Relaxed structures: amorphous Nd0.6Al0.4O1.5 on GaN

The learned potential PET-MAD made the insulator by melting and quenching. DFT then relaxed each cell, the stacks only partly.

A periodic stack with two interfaces, and hydrogen caps where the channel is cut (Al17Ga120H18N120Nd25O72), relaxed in r2SCAN:
372
Lattice="9.5674 5.5237 0 -9.5674 5.5237 0 0 0 47.3665" pbc="T T T"
Ga 1.681 2.698 0.028
Ga -4.796 8.273 0.049
Ga 1.574 8.282 -0.004
Ga 6.347 5.52 0.117
Ga -1.611 8.303 0.396
N -0.002 1.829 0.546
N 1.552 4.61 0.545
N -3.162 1.849 0.642
N -1.667 4.618 0.588
N 3.205 7.361 0.57
N 1.521 10.118 0.625
N -4.814 4.581 0.662
N 4.721 4.604 0.665
N 7.976 4.628 0.663
N -6.335 7.29 0.683
N -0.022 7.343 0.663
N -3.205 7.388 0.713
Ga -0.005 1.836 2.534
Ga 1.594 4.609 2.539
Ga 3.202 7.359 2.542
Ga -3.186 1.858 2.585
Ga -4.793 4.597 2.584
Ga -1.606 4.602 2.553
Ga 4.764 4.605 2.594
Ga 7.982 4.633 2.631
Ga -6.373 7.348 2.608
Ga 0.019 7.349 2.632
Ga 1.581 10.132 2.564
Ga -3.21 7.355 2.657
N 0 0 3.237
N -4.784 2.762 3.237
N -1.595 2.762 3.237
N 1.595 2.762 3.237
N 4.784 2.762 3.237
N -6.378 5.524 3.237
N -3.189 5.524 3.237
N 0 5.524 3.237
N 3.189 5.524 3.237
N 6.378 5.524 3.237
N -1.595 8.286 3.237
N 1.595 8.286 3.237
Ga 0 0 5.194
Ga -4.784 2.762 5.194
Ga -1.595 2.762 5.194
Ga 1.595 2.762 5.194
Ga 4.784 2.762 5.194
Ga -6.378 5.524 5.194
Ga -3.189 5.524 5.194
Ga 0 5.524 5.194
Ga 3.189 5.524 5.194
Ga 6.378 5.524 5.194
Ga -1.595 8.286 5.194
Ga 1.595 8.286 5.194
N -3.189 1.841 5.835
N 0 1.841 5.835
N 3.189 1.841 5.835
N -7.973 4.603 5.835
N -4.784 4.603 5.835
N -1.595 4.603 5.835
N 1.595 4.603 5.835
N 4.784 4.603 5.835
N 7.973 4.603 5.835
N -3.189 7.365 5.835
N 0 7.365 5.835
N 3.189 7.365 5.835
Ga -3.189 1.841 7.792
Ga 0 1.841 7.792
Ga 3.189 1.841 7.792
Ga -7.973 4.603 7.792
Ga -4.784 4.603 7.792
Ga -1.595 4.603 7.792
Ga 1.595 4.603 7.792
Ga 4.784 4.603 7.792
Ga 7.973 4.603 7.792
Ga -3.189 7.365 7.792
Ga 0 7.365 7.792
Ga 3.189 7.365 7.792
N 0 0 8.432
N -4.784 2.762 8.432
N -1.595 2.762 8.432
N 1.595 2.762 8.432
N 4.784 2.762 8.432
N -6.378 5.524 8.432
N -3.189 5.524 8.432
N 0 5.524 8.432
N 3.189 5.524 8.432
N 6.378 5.524 8.432
N -1.595 8.286 8.432
N 1.595 8.286 8.432
Ga 0 0 10.389
Ga -4.784 2.762 10.389
Ga -1.595 2.762 10.389
Ga 1.595 2.762 10.389
Ga 4.784 2.762 10.389
Ga -6.378 5.524 10.389
Ga -3.189 5.524 10.389
Ga 0 5.524 10.389
Ga 3.189 5.524 10.389
Ga 6.378 5.524 10.389
Ga -1.595 8.286 10.389
Ga 1.595 8.286 10.389
N -3.189 1.841 11.029
N 0 1.841 11.029
N 3.189 1.841 11.029
N -7.973 4.603 11.029
N -4.784 4.603 11.029
N -1.595 4.603 11.029
N 1.595 4.603 11.029
N 4.784 4.603 11.029
N 7.973 4.603 11.029
N -3.189 7.365 11.029
N 0 7.365 11.029
N 3.189 7.365 11.029
H -3.189 1.841 12.049
H 0 1.841 12.049
H 3.189 1.841 12.049
H -7.973 4.603 12.049
H -1.595 4.603 12.049
H 4.784 4.603 12.049
H -3.189 7.365 12.049
H 0 7.365 12.049
H 3.189 7.365 12.049
H -3.189 1.841 16.009
H 0 1.841 16.009
H 3.189 1.841 16.009
H -7.973 4.603 16.009
H -1.595 4.603 16.009
H 4.784 4.603 16.009
H -3.189 7.365 16.009
H 0 7.365 16.009
H 3.189 7.365 16.009
N -3.189 1.841 17.029
N 0 1.841 17.029
N 3.189 1.841 17.029
N -7.973 4.603 17.029
N -4.784 4.603 17.029
N -1.595 4.603 17.029
N 1.595 4.603 17.029
N 4.784 4.603 17.029
N 7.973 4.603 17.029
N -3.189 7.365 17.029
N 0 7.365 17.029
N 3.189 7.365 17.029
Ga 0 0 17.669
Ga -4.784 2.762 17.669
Ga -1.595 2.762 17.669
Ga 1.595 2.762 17.669
Ga 4.784 2.762 17.669
Ga -6.378 5.524 17.669
Ga -3.189 5.524 17.669
Ga 0 5.524 17.669
Ga 3.189 5.524 17.669
Ga 6.378 5.524 17.669
Ga -1.595 8.286 17.669
Ga 1.595 8.286 17.669
N 0 0 19.626
N -4.784 2.762 19.626
N -1.595 2.762 19.626
N 1.595 2.762 19.626
N 4.784 2.762 19.626
N -6.378 5.524 19.626
N -3.189 5.524 19.626
N 0 5.524 19.626
N 3.189 5.524 19.626
N 6.378 5.524 19.626
N -1.595 8.286 19.626
N 1.595 8.286 19.626
Ga -3.189 1.841 20.266
Ga 0 1.841 20.266
Ga 3.189 1.841 20.266
Ga -7.973 4.603 20.266
Ga -4.784 4.603 20.266
Ga -1.595 4.603 20.266
Ga 1.595 4.603 20.266
Ga 4.784 4.603 20.266
Ga 7.973 4.603 20.266
Ga -3.189 7.365 20.266
Ga 0 7.365 20.266
Ga 3.189 7.365 20.266
N -3.189 1.841 22.223
N 0 1.841 22.223
N 3.189 1.841 22.223
N -7.973 4.603 22.223
N -4.784 4.603 22.223
N -1.595 4.603 22.223
N 1.595 4.603 22.223
N 4.784 4.603 22.223
N 7.973 4.603 22.223
N -3.189 7.365 22.223
N 0 7.365 22.223
N 3.189 7.365 22.223
Ga 0 0 22.863
Ga -4.784 2.762 22.863
Ga -1.595 2.762 22.863
Ga 1.595 2.762 22.863
Ga 4.784 2.762 22.863
Ga -6.378 5.524 22.863
Ga -3.189 5.524 22.863
Ga 0 5.524 22.863
Ga 3.189 5.524 22.863
Ga 6.378 5.524 22.863
Ga -1.595 8.286 22.863
Ga 1.595 8.286 22.863
N 0 0 24.82
N -4.784 2.762 24.82
N -1.595 2.762 24.82
N 1.595 2.762 24.82
N 4.784 2.762 24.82
N -6.378 5.524 24.82
N -3.189 5.524 24.82
N 0 5.524 24.82
N 3.189 5.524 24.82
N 6.378 5.524 24.82
N -1.595 8.286 24.82
N 1.595 8.286 24.82
Ga 0.003 1.832 25.439
Ga 1.589 4.604 25.425
Ga 7.976 4.61 25.433
Ga 6.378 7.362 25.444
Ga -7.958 4.602 25.53
Ga -4.79 4.616 25.511
Ga -1.595 4.612 25.453
Ga 4.792 4.595 25.478
Ga -6.36 7.35 25.508
Ga -3.202 7.364 25.513
Ga 0.015 7.368 25.477
Ga 3.187 7.38 25.474
N 1.593 4.597 27.349
N -3.154 1.84 27.386
N 0.028 1.81 27.391
N -1.574 4.607 27.385
N 4.813 4.618 27.425
N 7.995 4.62 27.351
N 0.04 7.367 27.431
N 3.208 7.405 27.431
N -7.945 4.601 27.523
N -4.789 4.625 27.469
N -6.345 7.342 27.476
N -3.207 7.373 27.498
Ga -1.551 2.763 27.941
Ga 1.626 2.758 27.928
Ga 3.19 5.54 27.937
Ga -4.737 2.768 28.017
Ga 0.004 5.52 28.026
Ga 6.423 5.528 28.027
Ga -1.58 8.302 27.967
Ga -3.168 5.521 28.142
Ga 0.002 11.016 28.051
Ga 4.768 2.801 28.238
Ga 1.618 8.28 28.206
Ga -6.354 5.533 28.303
O 2.943 5.481 29.741
O -1.344 8.601 29.747
O -1.48 2.682 29.849
O 1.352 2.866 29.809
O -4.42 2.712 29.877
O -2.954 5.171 29.904
O 6.605 5.42 29.88
O 0.184 5.5 29.882
O -0.25 0.169 29.953
O 4.492 3.032 30.021
O 1.707 8.249 30.076
O -6.352 5.516 30.167
Al -2.915 3.534 30.449
Al 1.579 4.601 30.429
Al -0.038 1.862 30.503
Al -1.594 10.112 30.61
Nd 4.714 5.207 31.161
Nd -0.155 7.385 31.236
Nd 3.517 8.947 31.302
Nd 3.093 2.098 31.633
O 2.139 4.382 32.046
O 0.49 1.924 32.117
O -3.013 3.569 32.182
O -1.774 9.445 32.232
O -0.984 5.691 32.662
O 4.194 6.899 32.735
Al -2.621 5.144 32.841
O -3.816 6.435 32.787
O 4.583 3.806 32.921
O 0.922 7.546 33.399
O -5.592 4.233 33.533
O -6.546 6.756 33.799
Nd -0.315 2.978 33.928
Al -5.07 5.87 33.899
Nd -3.2 8.601 33.996
Al -0.162 6.338 34.127
Nd 2.967 5.34 34.157
O -2.056 1.446 34.416
Nd -4.05 2.539 34.421
O -2.581 4.535 34.572
O 0.742 4.998 34.762
Nd 1.954 9.186 34.823
O -1.501 7.019 35.072
O -4.33 6.507 35.381
O 0.636 1.711 35.547
O 3.332 7.581 35.589
O 3.935 3.827 35.683
Al -2.717 5.881 35.727
Nd 2.884 1.685 36.097
Nd 8.498 5.852 36.068
O 0.064 9.34 36.135
O -2.937 9.273 36.537
O -6.622 4.871 36.609
O -3.609 2.886 36.841
Al 4.905 3.827 37.164
O -2.327 6.122 37.411
Nd -1.207 8.219 37.566
Nd 3.839 8.673 37.705
O -1.35 1.341 38.028
O 4.802 5.276 38.08
O -5.383 7.913 38.063
Al -2.557 2.583 38.194
O -4.41 4.647 38.937
Al -2.836 5.364 38.864
O -1.811 3.956 39.077
O 6.117 7.361 39.544
O -0.473 9.562 39.457
Al 5.101 5.893 39.618
Nd -5.6 6.449 39.801
O -6.614 4.041 40.122
Nd 8.347 6.04 40.138
O -3.161 6.444 40.265
O -0.418 6.663 40.282
O 3.67 6.612 40.37
O 0.479 2.05 40.573
O 6.131 4.943 40.728
Nd 1.097 8.538 40.863
Nd -0.587 4.217 41.008
Nd -4.532 3.25 41.149
Al -1.834 6.946 41.306
O -6.305 7.328 41.837
Al 1.574 2.187 41.913
O -2.286 3.14 42.265
Al 6.689 4.329 42.27
Nd 3.265 5.573 42.316
O -2.006 8.353 42.31
O 1.399 3.934 42.364
O -1.389 5.822 42.65
O 7.97 5.51 42.761
O 1.668 7.086 42.791
O 4.608 7.377 42.93
O -4.864 4.829 43.039
O 0.84 9.598 42.963
O 0.847 1.431 43.323
O 5.264 4.543 43.311
Al 0.008 10.971 43.677
Nd -0.144 7.523 44.028
Nd -2.794 4.696 44.12
Nd 6.578 6.99 44.07
Nd 3.154 8.76 44.22
Nd -5.741 6.786 44.258
Nd 0.532 3.574 44.517
Al 4.854 4.526 45.029
O 3.343 5.373 45.343
O -1.572 2.896 45.381
O -0.336 5.59 45.434
O -0.362 10.834 45.378
O -4.46 2.87 45.476
O -6.568 5.191 45.536
O 2.052 2.549 45.608
O 4.844 2.901 45.583
O -3.679 6.014 45.616
O 1.41 8.084 45.579
O 6.205 5.414 45.673
Ga 3.154 5.532 47.216
Ga -0.021 11.025 47.16
Ga -4.733 2.773 47.293
Ga -1.607 2.775 47.28
Ga -6.42 5.447 47.345
Ga -0.085 5.537 47.28
Ga -3.293 5.573 47.35

A periodic stack with two interfaces, and hydrogen caps where the channel is cut (Al17Ga120H18N120Nd25O72), relaxed in r2SCAN:
372
Lattice="9.5674 5.5237 0 -9.5674 5.5237 0 0 0 46.1252" pbc="T T T"
Ga 6.359 5.543 0.005
Ga -1.625 8.263 0.019
Ga -0.043 5.508 0.092
Ga 4.66 8.31 0.096
Ga -1.704 2.772 0.199
N 1.603 10.115 0.534
N -0.081 1.824 0.648
N 3.073 1.867 0.553
N 4.78 4.596 0.591
N 7.935 4.602 0.612
N -4.833 4.663 0.581
N 3.093 7.339 0.635
N -1.664 4.625 0.703
N 1.549 4.589 0.651
N -3.233 7.386 0.665
N -0.018 7.357 0.661
N 6.27 7.35 0.702
Ga 3.168 1.84 2.534
Ga -7.959 4.597 2.527
Ga 0.003 1.836 2.595
Ga -4.793 4.625 2.561
Ga -1.606 4.618 2.63
Ga 1.592 4.596 2.589
Ga 4.785 4.599 2.566
Ga 7.968 4.603 2.582
Ga -3.195 7.37 2.592
Ga 0.008 7.369 2.591
Ga 3.162 7.358 2.578
Ga 6.359 7.356 2.635
N 0 0 3.237
N -4.784 2.762 3.237
N -1.595 2.762 3.237
N 1.595 2.762 3.237
N 4.784 2.762 3.237
N -6.378 5.524 3.237
N -3.189 5.524 3.237
N 0 5.524 3.237
N 3.189 5.524 3.237
N 6.378 5.524 3.237
N -1.595 8.286 3.237
N 1.595 8.286 3.237
Ga 0 0 5.194
Ga -4.784 2.762 5.194
Ga -1.595 2.762 5.194
Ga 1.595 2.762 5.194
Ga 4.784 2.762 5.194
Ga -6.378 5.524 5.194
Ga -3.189 5.524 5.194
Ga 0 5.524 5.194
Ga 3.189 5.524 5.194
Ga 6.378 5.524 5.194
Ga -1.595 8.286 5.194
Ga 1.595 8.286 5.194
N -3.189 1.841 5.835
N 0 1.841 5.835
N 3.189 1.841 5.835
N -7.973 4.603 5.835
N -4.784 4.603 5.835
N -1.595 4.603 5.835
N 1.595 4.603 5.835
N 4.784 4.603 5.835
N 7.973 4.603 5.835
N -3.189 7.365 5.835
N 0 7.365 5.835
N 3.189 7.365 5.835
Ga -3.189 1.841 7.792
Ga 0 1.841 7.792
Ga 3.189 1.841 7.792
Ga -7.973 4.603 7.792
Ga -4.784 4.603 7.792
Ga -1.595 4.603 7.792
Ga 1.595 4.603 7.792
Ga 4.784 4.603 7.792
Ga 7.973 4.603 7.792
Ga -3.189 7.365 7.792
Ga 0 7.365 7.792
Ga 3.189 7.365 7.792
N 0 0 8.432
N -4.784 2.762 8.432
N -1.595 2.762 8.432
N 1.595 2.762 8.432
N 4.784 2.762 8.432
N -6.378 5.524 8.432
N -3.189 5.524 8.432
N 0 5.524 8.432
N 3.189 5.524 8.432
N 6.378 5.524 8.432
N -1.595 8.286 8.432
N 1.595 8.286 8.432
Ga 0 0 10.389
Ga -4.784 2.762 10.389
Ga -1.595 2.762 10.389
Ga 1.595 2.762 10.389
Ga 4.784 2.762 10.389
Ga -6.378 5.524 10.389
Ga -3.189 5.524 10.389
Ga 0 5.524 10.389
Ga 3.189 5.524 10.389
Ga 6.378 5.524 10.389
Ga -1.595 8.286 10.389
Ga 1.595 8.286 10.389
N -3.189 1.841 11.029
N 0 1.841 11.029
N 3.189 1.841 11.029
N -7.973 4.603 11.029
N -4.784 4.603 11.029
N -1.595 4.603 11.029
N 1.595 4.603 11.029
N 4.784 4.603 11.029
N 7.973 4.603 11.029
N -3.189 7.365 11.029
N 0 7.365 11.029
N 3.189 7.365 11.029
H -3.189 1.841 12.049
H 0 1.841 12.049
H 3.189 1.841 12.049
H -7.973 4.603 12.049
H -1.595 4.603 12.049
H 4.784 4.603 12.049
H -3.189 7.365 12.049
H 0 7.365 12.049
H 3.189 7.365 12.049
H -3.189 1.841 16.009
H 0 1.841 16.009
H 3.189 1.841 16.009
H -7.973 4.603 16.009
H -1.595 4.603 16.009
H 4.784 4.603 16.009
H -3.189 7.365 16.009
H 0 7.365 16.009
H 3.189 7.365 16.009
N -3.189 1.841 17.029
N 0 1.841 17.029
N 3.189 1.841 17.029
N -7.973 4.603 17.029
N -4.784 4.603 17.029
N -1.595 4.603 17.029
N 1.595 4.603 17.029
N 4.784 4.603 17.029
N 7.973 4.603 17.029
N -3.189 7.365 17.029
N 0 7.365 17.029
N 3.189 7.365 17.029
Ga 0 0 17.669
Ga -4.784 2.762 17.669
Ga -1.595 2.762 17.669
Ga 1.595 2.762 17.669
Ga 4.784 2.762 17.669
Ga -6.378 5.524 17.669
Ga -3.189 5.524 17.669
Ga 0 5.524 17.669
Ga 3.189 5.524 17.669
Ga 6.378 5.524 17.669
Ga -1.595 8.286 17.669
Ga 1.595 8.286 17.669
N 0 0 19.626
N -4.784 2.762 19.626
N -1.595 2.762 19.626
N 1.595 2.762 19.626
N 4.784 2.762 19.626
N -6.378 5.524 19.626
N -3.189 5.524 19.626
N 0 5.524 19.626
N 3.189 5.524 19.626
N 6.378 5.524 19.626
N -1.595 8.286 19.626
N 1.595 8.286 19.626
Ga -3.189 1.841 20.266
Ga 0 1.841 20.266
Ga 3.189 1.841 20.266
Ga -7.973 4.603 20.266
Ga -4.784 4.603 20.266
Ga -1.595 4.603 20.266
Ga 1.595 4.603 20.266
Ga 4.784 4.603 20.266
Ga 7.973 4.603 20.266
Ga -3.189 7.365 20.266
Ga 0 7.365 20.266
Ga 3.189 7.365 20.266
N -3.189 1.841 22.223
N 0 1.841 22.223
N 3.189 1.841 22.223
N -7.973 4.603 22.223
N -4.784 4.603 22.223
N -1.595 4.603 22.223
N 1.595 4.603 22.223
N 4.784 4.603 22.223
N 7.973 4.603 22.223
N -3.189 7.365 22.223
N 0 7.365 22.223
N 3.189 7.365 22.223
Ga 0 0 22.863
Ga -4.784 2.762 22.863
Ga -1.595 2.762 22.863
Ga 1.595 2.762 22.863
Ga 4.784 2.762 22.863
Ga -6.378 5.524 22.863
Ga -3.189 5.524 22.863
Ga 0 5.524 22.863
Ga 3.189 5.524 22.863
Ga 6.378 5.524 22.863
Ga -1.595 8.286 22.863
Ga 1.595 8.286 22.863
N 0 0 24.82
N -4.784 2.762 24.82
N -1.595 2.762 24.82
N 1.595 2.762 24.82
N 4.784 2.762 24.82
N -6.378 5.524 24.82
N -3.189 5.524 24.82
N 0 5.524 24.82
N 3.189 5.524 24.82
N 6.378 5.524 24.82
N -1.595 8.286 24.82
N 1.595 8.286 24.82
Ga -1.586 4.604 25.434
Ga -3.181 7.37 25.435
Ga -0.013 1.819 25.451
Ga -3.188 1.856 25.453
Ga -4.782 4.595 25.452
Ga 1.604 4.63 25.45
Ga 4.784 4.618 25.49
Ga 7.968 4.602 25.503
Ga -6.344 7.356 25.453
Ga 0.025 7.372 25.493
Ga 3.194 7.355 25.549
Ga 1.591 10.11 25.523
N -1.536 4.62 27.344
N 0.056 1.785 27.44
N -3.123 1.927 27.372
N -4.76 4.602 27.394
N 1.649 4.6 27.438
N 4.832 4.644 27.426
N -3.132 7.358 27.352
N 0.117 7.366 27.434
N 3.269 7.298 27.547
N -6.281 7.385 27.476
N -1.601 10.113 27.485
N 1.628 10.097 27.483
Ga 1.646 2.746 27.731
Ga -3.139 5.52 27.912
Ga -1.501 2.815 28.05
Ga 6.393 5.643 28.042
Ga -1.516 8.22 28.018
Ga -4.722 2.777 28.085
Ga -6.35 5.507 28.06
Ga 0.047 5.52 28.057
Ga -4.626 8.338 28.097
Ga 0.021 10.975 28.201
Ga 3.251 5.43 28.259
Ga 1.689 8.252 28.315
O 5.373 3.143 29.832
O -3.135 5.581 29.794
O 6.453 6.169 29.842
O -1.472 7.88 29.845
O -1.388 2.881 29.858
O -6.133 5.448 29.89
O -0.17 5.387 29.85
O -4.365 3.106 29.966
O -0.088 10.714 30.002
O 3.181 4.911 30.081
O 2.021 8.191 30.092
Al -1.585 6.239 30.442
Al -4.592 4.829 30.487
Al -2.854 2.259 30.566
Nd 7.368 4.293 30.855
Al 4.262 3.773 31.038
Nd -7.886 5.134 31.52
Nd 0.163 3.912 31.825
Nd 3.026 6.845 31.752
O 3.787 2.443 32.086
O 5.252 4.776 32.092
O -1.469 5.976 32.145
O -4.668 5.11 32.187
O 0.615 1.583 32.346
O -2.61 2.601 32.256
O 1.346 5.732 32.543
O 2.049 8.745 32.85
O -1.402 9.594 32.945
Al -5.294 6.575 33.012
Nd -0.024 7.576 33.386
Nd -1.256 1.214 33.614
Nd -2.739 4.744 33.669
O -6.72 5.884 33.769
Nd 5.818 3.706 34.145
O -0.58 3.542 34.152
O -4.015 6.839 34.203
O 3.465 6.783 34.589
O 6.41 5.907 34.787
Nd -6.527 3.849 34.851
O -4.158 3.097 35.063
O -0.863 6.581 35.113
Nd 1.908 2.129 35.163
Al 5.082 6.937 35.194
O 3.796 3.452 35.278
O 0.863 9.143 35.54
O -0.269 0.826 35.675
O -2.789 4.932 35.902
Nd -0.571 4.6 36.435
O -2.73 8.916 36.398
Al -8.866 5.13 36.46
Nd 3.021 5.298 36.457
O -7.244 5.743 36.641
Al -3.529 3.568 36.728
Nd -3.772 6.785 36.795
O 1.531 3.454 37.024
O 5.019 6.609 36.974
Nd -0.598 7.964 37.04
Nd 7.263 5.741 37.107
O 1.021 6.237 37.108
O -2.083 2.746 37.399
O -4.863 4.458 37.419
O -1.83 6.194 37.9
O -0.204 10.227 37.895
Nd -6.297 5.191 38.933
O 2.941 5.708 38.858
Al 1.269 6.206 38.859
O -5.082 7.264 39.002
O 0.367 7.619 39.354
O 7.289 6.119 39.458
Nd 2.547 3.403 39.608
Nd -1.048 2.447 39.667
O 0.476 4.807 39.684
O -2.386 8.258 39.765
Nd 4.729 6.768 39.916
O -2.616 4.057 40.026
O 3.636 8.851 40.115
O 1.276 1.439 40.154
Nd -1.452 6.152 40.175
Al -4.064 8.175 40.201
Nd -0.632 9.696 40.204
O 4.745 4.237 40.356
Al -3.196 4.032 41.655
O 3.43 6.529 41.836
O -4.298 7.545 41.848
O 2.407 3.537 41.929
O -3.611 2.361 42.04
O 1.058 9.775 41.969
O -4.56 4.975 42.172
O -0.462 7.146 42.241
O -1.557 9.877 42.33
O -0.822 1.81 42.428
O -1.601 4.627 42.389
Nd 3.24 8.875 42.464
Nd 1.54 1.295 42.553
Nd 4.635 4.22 42.748
Nd 1.577 5.627 42.729
Al 8.134 5.808 43.242
Al -0.101 8.837 43.174
Al -4.6 6.44 43.292
Al -0.754 3.433 43.527
Al -1.475 6.365 43.559
Al -3.52 2.086 43.753
O -6.259 5.76 44.018
O 6.516 5.909 44.15
O 1.411 8.15 44.107
O 0.824 2.862 44.234
O -3.104 5.926 44.248
O 3.131 5.207 44.31
O -4.832 8.037 44.275
O -1.351 8.036 44.349
O -0.075 10.879 44.268
O -0.287 5.264 44.374
O 4.582 8.199 44.4
O -2.114 2.893 44.503
Ga -6.413 5.577 45.914
Ga 1.452 2.802 46.02
Ga 1.534 8.247 45.97
Ga 4.727 2.738 46.083
Ga 3.15 5.497 46.093
Ga -3.215 5.568 46.101
Ga -0.019 11.029 46.11
